Relaxed structures: amorphous Hf50Si30Ta20 oxide

A learned potential made each cell by melting and quenching, and DFT then relaxed it at 0 K.

A cell of the glass, with its volume free (Hf16O67Si10Ta6), relaxed in r2SCAN+rVV10:
99
Lattice="11.2306 0 0 0 11.2306 0 0 0 11.2306" pbc="T T T"
Si 7.758 2.891 0.104
O 1.683 3.27 0.075
Hf 2.698 9.771 0.156
O 4.537 2.469 0.449
O 7.002 1.48 0.514
O 1.375 5.796 0.693
Si 11.172 10.565 0.766
O 4.316 10.815 0.872
Si 6.615 8.712 1.11
O 6.946 10.316 1.055
Ta 5.421 0.978 1.404
O 8.161 3.558 1.476
O 8.06 8.065 1.462
O 9.761 10.357 1.513
O 10.865 2.869 1.626
O 2.879 8.434 1.849
O 1.216 10.782 1.799
Hf 1.361 4.076 1.955
O 11.07 7.731 2.036
O 9.331 5.832 2.144
O 5.59 8.576 2.38
O 3.238 4.409 2.527
Ta 8.178 10.748 2.579
O 5.882 4.426 2.793
Ta 9.292 7.521 2.836
Si 4.103 8.81 2.899
O 4.585 2.084 2.958
Hf 7.847 4.73 2.988
O 6.241 0.319 3.133
O 8.827 1.103 3.211
Hf 1.689 7.186 3.178
Si 4.52 3.757 3.259
O 0.61 5.472 3.338
O 3.676 10.279 3.498
Hf 10.31 2.386 3.642
O 1.127 3.059 3.692
O 8.508 9.364 3.729
O 7.63 6.665 3.812
O 3.744 7.606 3.936
Hf 1.547 10.668 3.86
O 1.139 8.746 4.127
O 9.007 3.782 4.193
O 0.072 0.701 4.294
Hf 4.652 0.669 4.597
O 2.703 0.963 4.802
O 9.847 7.212 4.842
O 4.442 3.856 4.882
O 2.256 6.155 5.061
Hf 0.942 4.494 5.181
O 5.267 10.303 5.557
O 10.918 2.882 5.693
Hf 7.648 7.031 5.766
O 5.623 7.616 5.772
Ta 3.741 7.118 5.906
O 1.215 10.583 6.002
Hf 1.114 1.526 6.061
O 2.184 3.322 6.28
Si 10.495 7.045 6.317
O 4.903 1.682 6.515
O 7.02 5.322 6.457
O 0 5.615 6.649
O 2.726 8.502 6.579
O 7.707 8.859 6.681
Hf 4.106 3.721 6.837
O 0.119 8.282 6.813
Si 1.341 9.295 6.946
Ta 5.985 9.376 7.006
O 3.9 5.731 7.134
O 9.213 6.825 7.296
O 3.503 0.026 7.876
Si 4.927 0.802 7.935
O 6.168 10.998 7.991
O 1.152 1.229 8.056
Si 6.956 4.98 8.061
O 5.732 3.865 8.157
O 4.891 8.385 8.166
O 8.433 4.498 8.512
O 1.405 9.834 8.458
Si 2.082 0.077 8.711
Hf 10.115 5.46 8.731
O 3.19 3.55 8.794
O 6.416 6.238 8.902
O 5.02 1.68 9.259
O 0.088 3.932 9.386
O 0.952 6.413 9.369
Hf 4.849 7.16 9.756
Hf 1.961 4.756 9.962
Ta 4.841 3.414 10.065
O 2.416 0.155 10.267
O 4.031 5.282 10.361
O 9.798 6.5 10.386
O 3.195 8.228 10.362
O 9.07 2.588 10.477
O 6.632 3.792 10.571
O 11.032 0.522 10.935
Hf 10.982 2.459 10.866
O 5.965 8.076 11.05
Hf 0.208 7.218 11.107
O 0.558 9.254 11.173

A cell of the glass, with its volume free (Hf16O67Si10Ta6), relaxed in r2SCAN+rVV10:
99
Lattice="10.723 0 0 0 10.723 0 0 0 10.723" pbc="T T T"
O 4.729 10.379 0.214
O 6.899 2.397 0.408
O 0.75 7.78 0.391
O 2.536 1.318 0.482
O 6.606 6.156 0.629
O 9.014 7.029 0.823
Ta 0.388 1.435 0.947
Hf 3.044 9.791 0.861
O 8.76 4.381 1.02
Hf 7.255 7.993 1.102
O 0.933 10.255 1.097
O 2.316 5.531 1.173
Hf 5.269 1.244 1.316
O 0.666 3.278 1.45
Ta 8.184 2.497 1.761
Si 9.123 5.794 1.809
Ta 1.254 6.985 1.902
O 3.136 7.963 2.009
O 9.515 1.12 2.159
O 8.321 9.365 2.17
O 4.525 2.816 2.332
O 10.664 5.642 2.323
O 5.718 8.067 2.332
O 7.027 0.962 2.39
O 3.876 0.054 2.521
Si 4.427 7.458 3.016
O 0.267 8.313 2.974
Si 0.627 3.366 3.09
O 8.21 5.931 3.131
O 1.23 1.783 3.205
O 7.181 3.489 3.212
O 4.489 5.859 3.423
O 9.768 3.415 3.555
Ta 8.25 10.487 3.625
Hf 5.194 3.886 3.815
Hf 2.869 0.961 3.943
O 1.621 4.255 3.989
O 1.895 7.022 4.277
Si 1.02 8.422 4.381
O 4.24 8.402 4.352
O 1.83 9.862 4.421
O 9.808 0.066 4.587
Hf 8.459 4.649 4.61
O 7.715 8.938 4.714
O 4.307 2.133 4.768
O 6.981 0.725 4.863
O 6.659 4.497 5.536
Hf 2.324 5.422 5.452
O 4.064 4.399 5.637
O 8.685 6.534 5.567
Si 7.72 7.828 5.842
O 0.165 8.519 5.758
O 2.309 1.071 5.917
Hf 0.541 10.696 5.979
O 6.226 7.204 6.105
O 10.066 4.568 6.173
Hf 4.596 8.503 6.199
Si 6.769 0.556 6.428
O 10.488 1.891 6.588
Hf 3.615 2.498 6.705
O 1.813 3.706 6.7
O 3.759 6.663 6.766
O 1.275 6.335 6.943
O 6.003 9.849 6.879
O 5.788 1.728 7.045
Si 0.215 3.42 6.968
Hf 5.412 5.393 6.955
O 2.899 9.012 7.089
O 8.191 0.382 7.222
Hf 10.008 6.747 7.165
O 8.367 8.238 7.304
O 0.153 10.363 7.855
O 4.87 3.707 7.993
Ta 2.225 7.628 8.23
O 3.031 1.616 8.421
Hf 9.684 1.257 8.516
O 8.088 2.641 8.479
O 0.348 7.912 8.539
O 10.538 3.337 8.557
O 9.266 5.756 8.66
O 5.665 6.373 8.694
Hf 7.429 9.618 8.678
Ta 6.182 2.428 8.96
O 6.516 0.612 9.23
O 2.711 6.222 9.375
O 6.855 4.335 9.522
Hf 8.921 4.126 9.66
O 2.396 9.044 9.672
O 9.093 10.145 9.656
O 0.537 0.91 9.816
Si 3.067 2.187 9.916
Hf 0.318 9.51 9.878
O 2.384 3.658 9.975
Si 5.895 5.567 10.084
O 6.683 8.595 10.086
O 4.674 2.288 10.274
Si 2.962 5.073 10.511
O 9.458 2.228 10.71
O 4.54 4.931 10.666

A cell of the glass, with its volume free (Hf16O70Si9Ta8), relaxed in r2SCAN+rVV10:
103
Lattice="10.9859 0 0 0 10.9859 0 0 0 10.9859" pbc="T T T"
O 4.08 8.864 0.714
O 1.645 10.097 0.704
O 2.418 4.785 0.858
Hf 3.181 2.897 1.067
O 10.634 7.561 1.097
Si 6.604 3.373 1.236
O 7.582 7.394 1.246
O 9.54 0.04 1.267
Hf 10.906 9.542 1.34
O 3.649 0.493 1.629
O 7.752 2.231 1.557
Hf 1.083 6.11 1.556
O 5.083 3.076 1.677
O 7.11 4.796 1.768
Hf 7.401 0.258 2.034
Si 4.774 8.641 2.118
O 1.738 2.567 2.394
O 5.199 7.136 2.368
O 5.872 9.81 2.451
O 2.297 7.203 2.562
O 0.08 5.034 2.837
Ta 6.901 6.334 2.861
O 5.967 1.155 3.231
O 0.276 9.875 3.256
O 3.709 9.125 3.368
Ta 4.348 0.277 3.451
O 8.334 10.428 3.525
O 8.753 6.036 3.626
Si 2.212 2.851 3.907
O 3.118 4.194 3.868
Si 9.986 4.992 4.017
Si 2.86 7.774 3.968
O 7.267 7.937 4.074
O 3.175 1.509 4.153
O 5.999 5.32 4.218
O 9.396 3.523 4.328
O 1.549 8.13 4.84
O 3.785 6.846 4.858
Hf 7.002 9.913 4.876
O 1.122 2.967 5.102
Ta 0.31 10.027 5.119
Hf 4.35 4.915 5.243
O 5.127 10.651 5.19
O 10.481 5.895 5.322
O 10.284 0.581 5.426
Hf 8.715 7.294 5.375
O 2.037 10.488 5.625
O 7.481 0.758 5.719
Hf 9.05 2.142 5.682
O 4.715 2.982 5.671
O 10.304 8.485 5.748
O 7.321 3.15 6.336
O 1.884 5.25 6.355
O 8.003 5.821 6.386
Hf 0.984 6.971 6.416
O 7.666 8.792 6.402
Hf 5.649 1.502 6.467
Ta 1.13 3.452 6.999
Si 7.148 4.627 6.959
O 10.075 3.121 7.152
O 5.572 5.079 7.228
O 2.663 8.008 7.341
O 3.972 0.628 7.356
O 1.617 1.752 7.519
Hf 2.529 10.209 7.584
O 0.499 9.972 7.653
O 5.405 8.079 7.787
O 2.869 3.821 8
O 6.394 0.083 8.142
O 10.811 7.045 8.106
O 5.394 2.638 8.321
Si 3.955 7.76 8.399
Hf 7.095 9.196 8.377
O 8.908 10.108 8.408
O 7.593 4.51 8.536
Hf 3.306 1.993 8.779
O 0.511 4.33 8.751
Si 10.423 10.185 8.852
O 3.83 6.239 9.043
O 8.388 2.028 9.221
Hf 9.528 3.86 9.173
Ta 5.603 4.737 9.268
O 3.541 9.124 9.274
O 2.314 0.198 9.382
Hf 6.41 1.4 9.617
O 8.385 7.661 9.578
O 10.638 0.599 9.691
Hf 2.294 4.838 9.752
Ta 10.346 7.129 9.907
O 10.659 9.112 10.093
O 4.191 3.991 10.234
O 4.523 0.986 10.325
O 9.522 5.493 10.294
O 6.27 6.161 10.258
O 6.364 8.832 10.255
O 2.154 2.692 10.352
O 1.157 6.434 10.412
O 6.578 3.397 10.56
Si 7.152 7.495 10.691
Ta 9.311 1.325 10.79
O 7.451 0.297 10.942
O 10.07 2.989 10.93
Ta 3.3 10.421 10.881

A cell of the glass, with its volume free (Hf16O67Si10Ta6), relaxed in r2SCAN+rVV10:
99
Lattice="10.9476 0 0 0 10.9476 0 0 0 10.9476" pbc="T T T"
O 7.406 2.032 0.055
O 1.385 6.301 0.375
O 5.536 3.51 0.672
Ta 5.952 6.947 0.685
Hf 3.697 4.277 0.849
Hf 8.779 8.107 0.784
O 10.05 1.188 0.928
Ta 3.02 9.14 0.874
O 3.17 2.278 0.951
O 1.019 8.726 1.402
Si 6.167 10.186 1.377
O 10.053 6.882 1.553
Si 0.682 7.076 1.593
O 6.821 8.719 1.566
O 4.737 5.942 1.719
Ta 0.151 10.641 1.668
O 9.605 9.604 1.843
O 2.247 10.798 1.823
O 7.494 6.511 1.878
O 4.617 10.242 1.872
Hf 6.794 2.484 1.981
O 7.955 4.043 1.989
O 7.01 0.375 2.175
O 3.303 7.981 2.307
O 2.908 4.422 2.792
Si 7.95 5.334 2.961
O 1.188 6.555 3.046
O 4.912 2.502 3.061
O 0.173 0.381 3.423
Hf 3.77 0.487 3.351
O 9.293 5.657 3.726
Hf 3.277 6.511 3.746
O 7.698 2.198 3.816
Si 3.749 3.427 3.772
O 6.772 5.181 4.103
O 5.549 0.087 4.285
O 2.811 2.201 4.299
O 8.83 10.323 4.419
Ta 7.328 0.548 4.471
Hf 0.084 5.76 4.649
O 4.365 4.655 4.71
O 3.087 10.36 4.79
Si 10.351 10.809 4.775
O 0.335 3.863 4.883
O 4.206 7.45 5.173
O 0.265 9.517 5.23
O 2.004 6.351 5.349
Si 5.911 4.738 5.39
O 10.239 1.186 5.724
Hf 1.303 2.447 5.881
O 6.11 3.205 5.861
O 10.362 7.093 5.976
O 7.483 1.038 6.323
Si 3.156 10.861 6.354
O 4.317 1.078 6.503
Si 10.868 8.53 6.48
O 1.754 0.592 6.639
O 6 5.675 6.689
O 2.526 3.643 6.79
Hf 3.03 7.412 6.835
O 9.011 4.133 7.086
Ta 5.801 1.939 7.276
Hf 9.306 2.188 7.281
O 9.727 9.351 7.304
O 3.612 9.622 7.332
O 1.207 8.278 7.468
O 0.237 2.755 7.627
O 8.455 6.597 7.94
O 2.269 6.027 8.165
Si 9.241 5.182 8.316
O 4.52 7.517 8.299
O 6.704 8.702 8.308
O 5.899 0.277 8.439
O 7.509 2.254 8.445
Hf 6.302 6.654 8.383
O 5.281 3.262 8.514
Hf 1.736 3.96 8.55
O 10.818 5.325 8.74
Hf 8.722 8.493 8.723
O 2.919 2.07 8.914
Hf 4.842 9.492 9.029
O 9.594 1.205 9.167
Hf 1.079 7.063 9.46
O 8.302 4.665 9.55
Hf 7.542 0.534 9.715
Hf 6.657 3.653 9.909
O 10.162 7.798 9.971
O 2.878 4.46 10.126
O 5.732 5.628 10.121
O 2.371 8.452 10.148
O 0.783 2.569 10.242
O 8.601 9.845 10.22
O 7.438 7.367 10.311
O 3.571 10.642 10.319
Si 10.66 1.375 10.373
Ta 2.51 1.292 10.459
O 0.802 0.097 10.564
O 6.108 10.515 10.747
O 4.76 8.293 10.933

A cell of the glass, with its volume free (Hf16O67Si10Ta6), relaxed in r2SCAN+rVV10:
99
Lattice="11.0814 0 0 0 11.0814 0 0 0 11.0814" pbc="T T T"
O 3.603 3.416 0.07
Hf 5.43 4.294 0.142
O 2.846 0.611 0.292
Ta 1.561 10.193 0.404
O 5.563 0.309 0.455
O 9.942 2.874 0.569
O 1.571 2.692 0.732
O 2.106 6.42 0.719
O 9.343 7.401 0.696
O 3.141 9.064 0.699
Hf 8.242 3.571 1.243
O 6.353 2.846 1.338
Si 0.152 2.815 1.541
Hf 2.373 4.601 1.512
O 7.738 5.528 1.686
O 4.467 4.918 1.86
Si 8.29 7.092 1.867
O 7.222 8.251 2.006
O 1.166 9.877 2.132
Ta 5.851 0.98 2.172
O 0.495 4.271 2.217
Hf 2.389 8.152 2.479
O 11.066 1.671 2.667
O 7.69 0.911 2.787
O 4.322 7.603 2.945
O 0.528 7.493 2.978
O 5.326 10.458 2.957
O 8.589 3.549 3.161
O 2.506 5.647 3.32
O 9.038 6.844 3.348
O 4.738 1.915 3.406
Hf 5.942 8.677 3.53
Hf 4.631 5.717 3.724
Hf 7.792 5.135 4.025
O 6.425 6.64 4.036
O 5.995 4.18 4.227
O 2.576 9.079 4.232
Si 8.039 0.512 4.341
O 2.011 2.996 4.426
O 7.856 9.977 4.449
Ta 10.56 7.578 4.486
Hf 0.333 1.891 4.566
Hf 1.693 4.811 5.038
O 1.409 0.367 5.067
O 9.409 1.038 5.111
O 10.76 3.856 5.126
O 0.092 9.238 5.095
Hf 5.33 2.489 5.219
Si 1.618 9.874 5.25
O 6.957 1.37 5.284
O 3.672 5.358 5.531
O 0.43 6.398 5.506
O 5.738 8.755 5.504
O 8.772 5.267 5.768
O 9.073 7.83 6.002
Hf 7.453 9.052 6.315
Si 9.722 3.987 6.411
O 4.377 1.606 6.756
O 5.586 3.984 6.808
O 2.137 9.641 6.772
O 8.27 3.303 7.036
O 10.561 2.497 7.086
O 2.011 4.324 7.146
Hf 8.676 1.297 7.208
O 7.913 10.647 7.214
Hf 3.964 5.07 7.563
Hf 9.073 6.596 7.614
O 10.277 4.91 7.674
O 4.929 6.796 7.807
Si 5.024 1.12 8.151
O 6.586 1.801 8.206
O 7.58 8.029 8.157
Si 1.529 9.387 8.226
O 7.48 5.584 8.308
Hf 0.691 3.566 8.406
Ta 6.8 3.777 8.405
O 1.438 7.772 8.43
O 0.049 10.102 8.353
O 5.172 10.627 8.404
O 9.412 0.97 9.006
O 5.047 4.125 9.143
Ta 6.094 7.258 9.162
O 1.755 2.255 9.333
O 3.022 5.814 9.287
O 10.055 7.135 9.29
O 2.445 9.983 9.437
O 4.143 1.485 9.522
Si 10.217 10.787 9.543
O 0.592 4.943 9.902
Ta 1.493 6.571 9.948
O 5.387 8.672 10.06
O 9.297 9.572 10.169
O 7.33 3.74 10.279
Hf 4.383 10.391 10.251
Si 10.011 8.169 10.537
Si 2.787 2.078 10.576
O 6.003 6.124 10.64
O 0.11 0.135 10.762
O 0.539 8.408 10.864
